Relaxed crystal structures

Bi3Fe5O12 (Ia-3d), relaxed in r2SCAN:
{"group": "Ia-3d", "cell": {"a": 12.594}, "sites": [["Bi", "24c", 0.125, 0, 0.25], ["Fe", "16a", 0, 0, 0], ["Fe", "24d", 0.375, 0, 0.25], ["O", "96h", 0.9698, 0.0527, 0.1486]]}

Bi2Sn2O7 (P212121), relaxed in r2SCAN:
{"group": "P2_12_12_1", "cell": {"a": 7.598, "b": 7.599, "c": 10.693}, "sites": [["Bi", "4a", 0.0426, 0.023, 0.261], ["Bi", "4a", 0.2309, 0.7057, 0.5149], ["Sn", "4a", 0.0002, 0.9986, 0.7439], ["Sn", "4a", 0.2545, 0.2491, 0.5008], ["O", "4a", -0.0041, 0.7364, 0.0763], ["O", "4a", 0.0142, 0.7454, 0.6748], ["O", "4a", 0.0254, 0.2635, 0.1272], ["O", "4a", 0.187, 0.4533, 0.6198], ["O", "4a", 0.1934, 0.5372, 0.8864], ["O", "4a", 0.2134, 0.0561, 0.6323], ["O", "4a", 0.206, 0.9416, 0.8668]]}

Y3BiO6 (Ia-3), relaxed in PBEsol:
{"group": "Ia-3", "cell": {"a": 10.677}, "sites": [["Bi", "8b", 0.25, 0.25, 0.25], ["Y", "24d", 0.9684, 0, 0.25], ["O", "48e", 0.3953, 0.1471, 0.3821]]}

BiAsO4 (P21/c), relaxed in PBEsol:
{"group": "P2_1/n", "cell": {"a": 6.891, "b": 7.161, "c": 6.739, "beta": 105.08}, "sites": [["Bi", "4e", 0.2809, 0.1369, 0.0827], ["As", "4e", 0.2999, 0.1624, 0.6112], ["O", "4e", 0.2635, 0.9988, 0.425], ["O", "4e", 0.3909, 0.3554, 0.5177], ["O", "4e", 0.4758, 0.1039, 0.8363], ["O", "4e", 0.1091, 0.2072, 0.7215]]}

Bi2Ti2O7 (P212121), relaxed in r2SCAN:
{"group": "P2_12_12_1", "cell": {"a": 7.435, "b": 7.379, "c": 10.413}, "sites": [["Bi", "4a", 0.0545, 0.0262, 0.2655], ["Bi", "4a", 0.2198, 0.6959, 0.5177], ["Ti", "4a", -0.0083, 0.989, 0.7374], ["Ti", "4a", 0.2707, 0.2414, 0.5072], ["O", "4a", 0.9973, 0.7458, 0.0718], ["O", "4a", 0.0103, 0.7432, 0.6826], ["O", "4a", 0.0263, 0.2613, 0.1256], ["O", "4a", 0.1838, 0.4406, 0.6244], ["O", "4a", 0.1814, 0.5457, 0.888], ["O", "4a", 0.2014, 0.0584, 0.6332], ["O", "4a", 0.1958, 0.9314, 0.8727]]}

BiGaO3 (Ia-3), relaxed in r2SCAN:
{"group": "Ia-3", "cell": {"a": 12.921}, "sites": [["Bi", "24d", 0.1123, 0, 0.25], ["Bi", "8b", 0.25, 0.25, 0.25], ["Ga", "8a", 0, 0, 0], ["Ga", "24d", 0.3772, 0, 0.25], ["O", "48e", 0.9766, 0.0405, 0.1499], ["O", "48e", 0.8196, 0.2089, 0.0888]]}

Bi2Mg4O9 (P-3c1), relaxed in PBEsol:
{"group": "P-3c1", "cell": {"a": 5.301, "c": 14.229}, "sites": [["Bi", "4c", 0, 0, 0.3596], ["Mg", "4d", "1/3", "2/3", 0.0171], ["Mg", "4d", "1/3", "2/3", 0.3121], ["O", "6f", 0.2968, 0, 0.25], ["O", "12g", 0.372, 0.3413, 0.0837]]}

Bi2Mg4O9 (Pbcn), relaxed in r2SCAN:
{"group": "Pbcn", "cell": {"a": 9.05, "b": 5.295, "c": 14.522}, "sites": [["Bi", "8d", 0.0154, -0.0057, 0.3578], ["Mg", "8d", 0.3371, 0.007, 0.9936], ["Mg", "8d", 0.3379, -0.0049, 0.1889], ["O", "4c", 0, 0.2891, 0.25], ["O", "8d", 0.1486, 0.8478, 0.2445], ["O", "8d", 0.0091, 0.6378, 0.0868], ["O", "8d", 0.1754, 0.1843, 0.0932], ["O", "8d", 0.8233, 0.1647, 0.0727]]}
